Relaxed structures from a DFT study of the As vacancy at the Ga core of the 90° Shockley partial in GaAs (F-43m)

They can include metastable forms and reference structures, such as a clean host or a free molecule. Learned potentials proposed many of the starting structures, and made any amorphous part.

The defect in the dipole's cell (As287Ga288, net moment 1 μB), relaxed in r2SCAN:
575
Lattice="19.6274 -19.6999 0.0151 21.968 19.6999 -0.0305 0 0 16.0337" pbc="T T T"
As 20.454 -16.824 0.022
Ga 22.744 -15.998 0.017
As 15.686 -13.529 0.019
As 22.636 -13.541 0.011
Ga 18.007 -12.708 0.017
Ga 24.921 -12.694 0.009
As 10.979 -10.26 0.024
As 17.969 -10.245 0.016
As 24.886 -10.248 0.004
Ga 13.303 -9.402 0.02
Ga 20.29 -9.433 0.011
As 20.318 -6.973 0.013
As 27.202 -6.994 -0.003
As 13.332 -6.91 0.004
Ga 22.638 -6.154 0.005
Ga 29.506 -6.196 0.011
Ga 8.583 -6.141 0.009
Ga 15.685 -6.111 0.03
As 36.23 -3.783 -0.01
As 22.752 -3.694 0.004
As 29.562 -3.741 -0.001
As 15.783 -3.645 0.047
Ga 3.806 -2.87 0.011
Ga 18.153 -2.845 0.027
Ga 1.152 0.418 0.042
Ga 7.851 0.404 0.004
Ga 20.777 0.427 0.026
As 35.458 2.824 0.012
As 21.122 2.871 0.008
As 14.395 3.057 -0.009
Ga 23.462 3.702 -0.002
Ga 37.768 3.709 -0.001
Ga 16.676 3.79 0.004
As 30.604 6.095 0.023
As 16.721 6.216 0.003
As 23.576 6.158 0
Ga 32.943 6.947 0.002
Ga 19.015 7.01 -0.001
Ga 25.909 6.965 0.001
As 25.942 9.428 -0.001
As 19.025 9.453 0.004
Ga 14.432 10.218 0.021
Ga 28.268 10.244 0.007
Ga 21.323 10.269 -0.003
As 21.281 12.721 -0.004
As 28.237 12.71 -0.01
Ga 16.689 13.478 -0.008
Ga 23.582 13.541 -0.01
As 23.475 15.995 -0.015
Ga 18.855 16.804 -0.012
As 3.492 -0.416 0.078
As 18.419 -0.397 0.079
Ga 30.598 3.605 0.065
As 14.404 12.654 0.057
Ga 31.878 -3.01 0.186
Ga 14.025 0.665 0.162
Ga 11.67 0.892 0.609
As 32.441 -0.622 0.679
As 34.717 -0.607 1.762
As 12.176 -3.478 1.907
As 28.768 -0.476 1.92
Ga 24.306 0.421 1.931
As 10.994 2.878 1.904
Ga 8.714 7.003 1.947
As 16.995 -16.816 2.024
Ga 19.299 -15.986 2.024
As 19.177 -13.532 2.018
As 26.067 -13.536 1.998
Ga 14.472 -12.749 2.023
Ga 21.483 -12.717 2.013
As 14.464 -10.26 2.018
As 21.442 -10.261 2.011
As 28.312 -10.266 1.988
Ga 30.618 -9.501 1.997
Ga 9.813 -9.417 2.031
Ga 16.799 -9.43 2.022
Ga 23.745 -9.438 2.008
As 30.604 -7.077 2.001
As 16.832 -6.958 2.03
As 23.766 -6.986 2.006
As 9.81 -6.92 2.015
Ga 26.072 -6.178 1.998
Ga 19.172 -6.148 2.019
Ga 12.143 -6.037 1.984
As 5.011 -3.687 2.023
As 19.287 -3.687 2.025
As 26.158 -3.722 1.991
Ga 35.106 -3.025 2.011
Ga 21.628 -2.86 2.004
Ga 28.464 -2.933 1.997
Ga 7.315 -2.804 2.007
Ga 14.639 -2.727 2.031
As 21.942 -0.412 1.993
Ga 39.285 0.429 1.993
As 4.275 2.865 2.003
As 17.681 2.878 2.026
As 24.629 2.867 1.987
Ga 34.16 3.561 2.011
Ga 6.543 3.716 1.98
Ga 20 3.696 2.016
Ga 27.009 3.656 1.992
Ga 13.226 3.822 1.99
As 27.085 6.127 1.998
As 34.103 6.067 2
As 13.272 6.241 1.997
As 20.116 6.155 2.009
Ga 29.436 6.928 2.033
Ga 15.577 6.994 2.012
Ga 22.429 6.981 2.006
As 15.581 9.429 2.023
As 22.466 9.44 2.005
As 29.456 9.417 2.012
Ga 17.87 10.253 2.011
Ga 24.781 10.26 2.002
As 17.828 12.699 2.012
As 24.753 12.721 1.998
Ga 20.115 13.53 2.002
Ga 27.067 13.551 1.994
As 20.006 15.982 1.995
Ga 22.287 16.818 1.989
As 21.982 19.276 1.994
Ga 32.891 -6.296 2.104
Ga 4.687 0.417 2.068
Ga 17.282 0.435 2.105
As 31.708 2.764 2.12
As 32.853 -3.87 2.213
As 7.089 -0.353 2.175
As 14.878 -0.293 2.241
Ga 31.024 0.381 2.394
As 38.083 -0.426 3.935
Ga 27.639 0.39 3.893
Ga 35.69 0.405 3.929
As 9.873 6.226 3.937
As 20.46 -16.824 4.023
Ga 22.754 -16.001 4.019
As 15.678 -13.544 4.023
As 22.63 -13.55 4.014
Ga 18.001 -12.719 4.02
Ga 24.923 -12.732 4.006
As 10.978 -10.274 4.031
As 17.969 -10.258 4.019
As 24.87 -10.286 4.007
Ga 27.164 -9.485 3.997
Ga 13.298 -9.398 4.012
Ga 20.289 -9.442 4.014
As 27.155 -7.052 4.002
As 20.32 -6.983 4.015
As 13.316 -6.898 3.996
Ga 29.463 -6.334 4.005
Ga 22.635 -6.158 4.007
Ga 8.623 -6.12 4.033
Ga 15.673 -6.098 4.028
As 29.451 -3.921 3.986
As 36.224 -3.751 4.045
As 22.746 -3.702 4.002
As 8.55 -3.61 4.034
As 15.757 -3.627 4.037
Ga 10.969 -3.195 4.001
Ga 3.789 -2.88 4.022
Ga 25.062 -2.882 3.991
Ga 18.144 -2.841 4.025
As 3.48 -0.426 4.014
As 25.331 -0.428 3.967
Ga 1.149 0.42 4.005
Ga 20.82 0.423 4.015
As 28.147 2.817 4.017
As 7.656 2.89 3.987
As 14.263 2.903 3.996
As 21.14 2.87 4.009
As 35.42 2.853 4.005
Ga 16.566 3.701 4.027
Ga 23.479 3.693 3.996
Ga 37.758 3.695 3.989
Ga 9.882 3.799 3.968
As 16.675 6.155 4.02
As 23.588 6.155 4.002
Ga 32.941 6.929 4.013
Ga 12.155 7.035 4.001
Ga 18.977 6.973 4.012
Ga 25.92 6.967 4.001
As 19.008 9.426 4.013
As 25.955 9.436 4.003
As 12.132 9.456 4.005
Ga 14.443 10.209 4.035
Ga 21.307 10.255 4.009
Ga 28.284 10.258 4.012
As 21.27 12.71 4.007
As 28.262 12.738 4.002
Ga 16.684 13.501 4.024
Ga 23.571 13.532 4.001
As 23.461 15.986 3.994
Ga 18.845 16.822 3.993
As 18.449 -0.395 4.072
Ga 30.571 3.604 4.117
As 30.594 6.091 4.065
As 14.42 12.633 4.072
Ga 31.665 -3.045 4.211
Ga 8.438 0.511 4.166
Ga 13.483 0.526 4.263
As 31.137 -0.641 4.686
Ga 10.914 0.483 5.1
As 28.848 -0.635 5.747
As 10.994 2.887 5.91
As 16.969 -16.822 6.027
Ga 19.282 -15.999 6.023
As 19.165 -13.542 6.026
As 26.07 -13.533 6.009
Ga 14.507 -12.708 6.028
Ga 21.474 -12.728 6.019
As 21.431 -10.271 6.02
As 28.314 -10.27 5.999
As 14.482 -10.235 6.013
Ga 23.733 -9.451 6.008
Ga 30.611 -9.478 6.027
Ga 9.813 -9.426 6.041
Ga 16.812 -9.421 6.021
As 30.596 -7.053 6.033
As 16.845 -6.958 6.016
As 23.748 -7.001 6.013
As 9.815 -6.933 6.041
Ga 26.053 -6.211 6.008
Ga 12.16 -6.091 6.023
Ga 19.181 -6.149 6.017
As 26.111 -3.764 6.003
As 4.998 -3.704 6.023
As 19.299 -3.693 6.013
Ga 28.411 -3.038 5.973
Ga 21.638 -2.865 6.009
Ga 35.056 -2.917 6.033
As 34.75 -0.46 5.977
As 6.939 -0.379 5.969
As 21.95 -0.417 6.007
Ga 4.607 0.417 5.995
Ga 24.279 0.429 5.989
Ga 39.247 0.419 5.957
As 4.275 2.871 6
As 17.687 2.872 6.024
As 24.614 2.873 6.006
Ga 6.55 3.72 5.993
Ga 20.006 3.692 6.011
Ga 26.976 3.683 5.998
Ga 34.236 3.677 6.047
Ga 13.238 3.796 5.989
As 27.075 6.146 6.012
As 34.155 6.144 6.018
As 13.266 6.223 6.007
As 20.12 6.152 6.013
Ga 8.725 6.993 5.96
Ga 15.568 6.991 6.027
Ga 22.433 6.975 6.007
Ga 29.421 6.952 6.048
As 15.578 9.427 6.041
As 22.467 9.434 6.01
As 29.451 9.431 6.025
Ga 17.87 10.248 6.018
Ga 24.782 10.252 6.009
As 17.833 12.693 6.021
As 24.749 12.713 6.004
Ga 20.114 13.541 6.008
Ga 27.063 13.539 6.01
As 20.006 15.997 6.001
Ga 22.289 16.83 5.996
As 21.988 19.288 5.969
Ga 32.892 -6.279 6.083
As 12.211 -3.573 6.054
Ga 7.292 -2.812 6.064
Ga 14.64 -2.736 6.053
Ga 17.261 0.433 6.067
As 31.901 2.828 6.125
As 32.847 -3.855 6.151
As 14.845 -0.286 6.178
Ga 32.468 0.431 6.408
As 10.344 -0.362 7.529
As 25.483 -0.428 7.929
Ga 27.884 0.403 7.881
Ga 9.898 3.75 7.927
As 20.454 -16.826 8.024
Ga 22.747 -16.004 8.016
As 15.681 -13.534 8.036
As 22.634 -13.547 8.019
Ga 18.002 -12.711 8.032
Ga 24.919 -12.699 8
As 10.98 -10.269 8.049
As 24.877 -10.255 8.011
As 17.966 -10.248 8.03
Ga 27.178 -9.455 8.003
Ga 13.31 -9.426 8.024
Ga 20.287 -9.435 8.025
As 20.316 -6.975 8.026
As 27.181 -7.013 8.015
As 13.35 -6.947 8.008
Ga 22.635 -6.155 8.019
Ga 29.48 -6.223 8.031
Ga 8.594 -6.127 8.046
Ga 15.696 -6.129 8.021
As 29.512 -3.783 8.016
As 36.208 -3.755 8.026
As 8.513 -3.667 8.05
As 15.808 -3.669 8.012
As 22.749 -3.695 8.017
Ga 3.815 -2.864 8.035
Ga 18.174 -2.856 8.02
Ga 25.072 -2.87 8.006
Ga 10.803 -2.743 7.956
As 3.533 -0.406 8.032
As 18.499 -0.412 8.008
As 38.208 -0.427 7.987
Ga 1.167 0.418 8.011
Ga 8.035 0.4 7.989
Ga 20.829 0.423 7.997
Ga 35.877 0.357 7.996
As 28.185 2.844 7.977
As 35.447 2.816 8.03
As 7.657 2.867 7.991
As 21.138 2.871 8.015
As 14.368 3.023 8.01
Ga 23.472 3.703 8.01
Ga 37.753 3.703 8.015
Ga 16.645 3.771 8.028
As 30.603 6.092 8.046
As 9.861 6.19 7.955
As 16.719 6.204 8.028
As 23.582 6.159 8.015
Ga 32.943 6.938 8.028
Ga 12.141 7.01 8.007
Ga 19.011 7.007 8.019
Ga 25.914 6.967 8.018
As 12.133 9.434 8.009
As 25.947 9.431 8.017
As 19.025 9.452 8.022
Ga 14.43 10.23 8.044
Ga 28.272 10.25 8.03
Ga 21.323 10.273 8.014
As 21.282 12.727 8.011
As 28.247 12.718 8.017
Ga 16.676 13.504 8.017
Ga 23.584 13.548 8.009
As 23.48 16.004 7.999
Ga 18.838 16.814 8.005
Ga 30.595 3.603 8.091
As 14.397 12.665 8.081
Ga 31.799 -3.006 8.181
Ga 13.926 0.634 8.307
As 32.284 -0.655 8.582
Ga 11.69 0.604 9.312
As 12.243 -3.573 9.883
As 34.683 -0.515 9.925
Ga 24.316 0.42 9.945
As 10.988 2.917 9.919
As 16.992 -16.816 10.037
Ga 19.295 -15.987 10.031
As 19.177 -13.531 10.032
As 26.058 -13.508 9.996
Ga 14.472 -12.751 10.043
Ga 21.483 -12.717 10.023
As 14.465 -10.263 10.036
As 21.437 -10.26 10.027
As 28.314 -10.265 10.003
Ga 30.616 -9.488 10.021
Ga 16.799 -9.43 10.037
Ga 23.741 -9.441 10.02
As 30.606 -7.067 10.022
As 16.831 -6.959 10.041
As 23.757 -6.987 10.025
As 9.827 -6.907 10.041
Ga 26.063 -6.182 10.018
Ga 12.171 -6.053 9.975
Ga 19.17 -6.149 10.033
As 5.03 -3.671 10.046
As 19.291 -3.688 10.035
As 26.144 -3.726 10.017
Ga 21.632 -2.859 10.02
Ga 28.448 -2.937 10.018
Ga 35.102 -2.914 10.04
Ga 14.682 -2.798 10.009
As 28.734 -0.48 9.966
As 21.957 -0.411 9.996
Ga 4.693 0.423 10.04
Ga 39.306 0.427 9.991
As 4.257 2.868 10.009
As 17.724 2.879 10.027
As 24.636 2.867 10.003
Ga 34.175 3.546 10.043
Ga 20.026 3.707 10.024
Ga 27.013 3.657 10.009
Ga 6.506 3.755 9.962
Ga 13.221 3.833 9.986
As 27.09 6.13 10.016
As 34.106 6.057 10.024
As 20.132 6.162 10.022
As 13.277 6.25 10.021
Ga 8.718 7.002 9.956
Ga 15.58 7.003 10.029
Ga 22.441 6.99 10.02
As 15.583 9.437 10.041
As 22.474 9.448 10.019
As 29.462 9.421 10.033
Ga 17.871 10.26 10.025
Ga 24.788 10.271 10.019
As 17.829 12.706 10.023
As 24.762 12.732 10.015
Ga 20.116 13.536 10.015
Ga 27.078 13.567 10.022
As 20.007 15.986 10.004
Ga 22.286 16.822 9.998
As 22.004 19.281 9.975
Ga 9.815 -9.402 10.053
Ga 32.886 -6.252 10.121
Ga 7.347 -2.795 10.08
As 15.229 -0.394 10.093
As 7.089 -0.336 10.129
Ga 17.511 0.423 10.058
As 31.716 2.744 10.135
Ga 29.44 6.93 10.056
As 32.855 -3.826 10.205
Ga 31.011 0.36 10.376
As 11.778 -0.376 11.629
Ga 11.185 -2.754 11.94
Ga 27.614 0.396 11.928
Ga 35.842 0.402 11.903
Ga 9.87 3.8 11.938
As 20.45 -16.824 12.036
Ga 22.74 -15.996 12.03
As 15.688 -13.531 12.044
As 22.627 -13.545 12.028
Ga 18.008 -12.709 12.038
Ga 24.917 -12.723 12.017
As 10.981 -10.271 12.048
As 24.868 -10.278 12.023
As 17.969 -10.246 12.041
Ga 27.165 -9.484 12.012
Ga 13.301 -9.391 12.032
Ga 20.29 -9.435 12.034
As 20.314 -6.975 12.038
As 27.157 -7.05 12.02
As 13.32 -6.9 12.012
Ga 29.463 -6.324 12.022
Ga 22.631 -6.155 12.03
Ga 15.676 -6.109 12.047
Ga 8.667 -6.01 12.045
As 29.458 -3.913 12.005
As 22.737 -3.698 12.03
As 36.239 -3.743 12.038
As 8.699 -3.501 12.045
Ga 3.782 -2.877 12.031
Ga 25.055 -2.88 12.018
Ga 18.158 -2.846 12.043
As 3.471 -0.421 11.994
As 25.308 -0.425 12.004
As 38.205 -0.42 11.993
Ga 1.149 0.421 11.999
Ga 20.878 0.424 12.041
As 28.145 2.818 12.038
As 35.45 2.847 12.035
As 14.296 2.886 11.974
As 21.159 2.876 12.022
As 7.581 3.01 11.997
Ga 16.592 3.699 12.021
Ga 23.491 3.702 12.012
Ga 37.768 3.707 12.01
As 9.86 6.23 11.959
As 16.687 6.152 12.028
As 23.599 6.164 12.018
Ga 32.944 6.931 12.029
Ga 12.145 7.033 12.019
Ga 18.986 6.974 12.024
Ga 25.93 6.982 12.016
As 19.011 9.425 12.023
As 12.133 9.457 12.024
As 25.97 9.453 12.018
Ga 14.44 10.221 12.049
Ga 21.31 10.257 12.023
Ga 28.3 10.292 12.027
As 21.271 12.711 12.019
As 28.304 12.778 12.017
Ga 16.688 13.512 12.033
Ga 23.571 13.534 12.015
As 23.457 15.988 12.005
Ga 18.866 16.826 12.011
As 15.774 -3.643 12.055
As 18.54 -0.405 12.093
Ga 14.062 0.42 12.056
Ga 30.581 3.585 12.13
As 30.6 6.08 12.084
As 14.421 12.649 12.08
Ga 31.675 -3.034 12.215
Ga 8.044 0.619 12.233
As 31.166 -0.632 12.726
Ga 10.278 0.597 13.241
As 28.862 -0.62 13.764
As 34.836 -0.46 13.94
As 10.959 2.902 13.928
Ga 19.29 -15.993 14.047
As 19.173 -13.535 14.045
As 26.052 -13.503 14.038
Ga 14.511 -12.695 14.048
Ga 21.481 -12.722 14.039
As 21.435 -10.266 14.039
As 28.315 -10.264 14.018
As 14.479 -10.219 14.042
Ga 30.613 -9.472 14.043
Ga 9.814 -9.407 14.048
Ga 16.811 -9.41 14.047
Ga 23.739 -9.449 14.031
As 23.753 -6.998 14.033
As 30.606 -7.044 14.048
As 9.824 -6.912 14.045
Ga 26.059 -6.205 14.026
Ga 12.166 -6.055 14.033
Ga 19.174 -6.141 14.046
As 26.125 -3.758 14.024
As 4.992 -3.707 14.028
As 12.23 -3.566 14.034
Ga 28.427 -3.02 13.99
Ga 21.628 -2.859 14.039
Ga 35.091 -2.923 14.03
Ga 7.291 -2.817 14.008
As 6.741 -0.404 14.043
Ga 4.465 0.413 14.045
Ga 24.261 0.435 14.03
Ga 39.333 0.427 13.988
As 4.239 2.875 14.026
As 17.705 2.878 14.031
As 24.61 2.878 14.03
Ga 13.245 3.734 13.982
Ga 20.021 3.697 14.022
Ga 26.974 3.69 14.014
Ga 6.498 3.761 14.026
As 13.263 6.179 14.006
As 20.126 6.155 14.027
As 27.075 6.153 14.029
As 34.161 6.15 14.034
Ga 8.717 6.997 13.978
Ga 15.561 6.978 14.03
Ga 22.438 6.978 14.021
As 15.575 9.418 14.049
As 22.468 9.436 14.025
As 29.455 9.438 14.037
Ga 17.87 10.238 14.028
Ga 24.783 10.253 14.021
As 17.838 12.682 14.025
As 24.748 12.712 14.017
Ga 20.119 13.533 14.025
Ga 27.06 13.539 14.011
As 20.016 15.987 14.017
Ga 22.296 16.826 14.014
As 22.046 19.29 14.003
As 16.983 -16.82 14.05
As 16.836 -6.945 14.051
Ga 32.902 -6.27 14.097
As 19.287 -3.683 14.052
Ga 14.644 -2.787 14.083
As 21.931 -0.41 14.068
Ga 17.362 0.432 14.081
As 31.925 2.816 14.149
Ga 34.257 3.685 14.054
Ga 29.423 6.957 14.059
As 32.872 -3.839 14.158
As 14.989 -0.342 14.168
Ga 32.586 0.429 14.415
As 10.091 -0.456 15.516
Ga 10.788 -2.799 15.919
Ga 27.88 0.411 15.889
Ga 35.942 0.382 15.921
Ga 9.884 3.768 15.947
Ga 27.188 -9.441 16.022
As 8.487 -3.683 16.028
Ga 25.074 -2.868 16.022
As 25.482 -0.425 15.953
As 38.251 -0.43 16
As 28.185 2.849 15.991
As 7.64 2.878 16
As 9.855 6.2 15.979
Ga 12.148 6.992 16.008
As 12.136 9.419 16.017
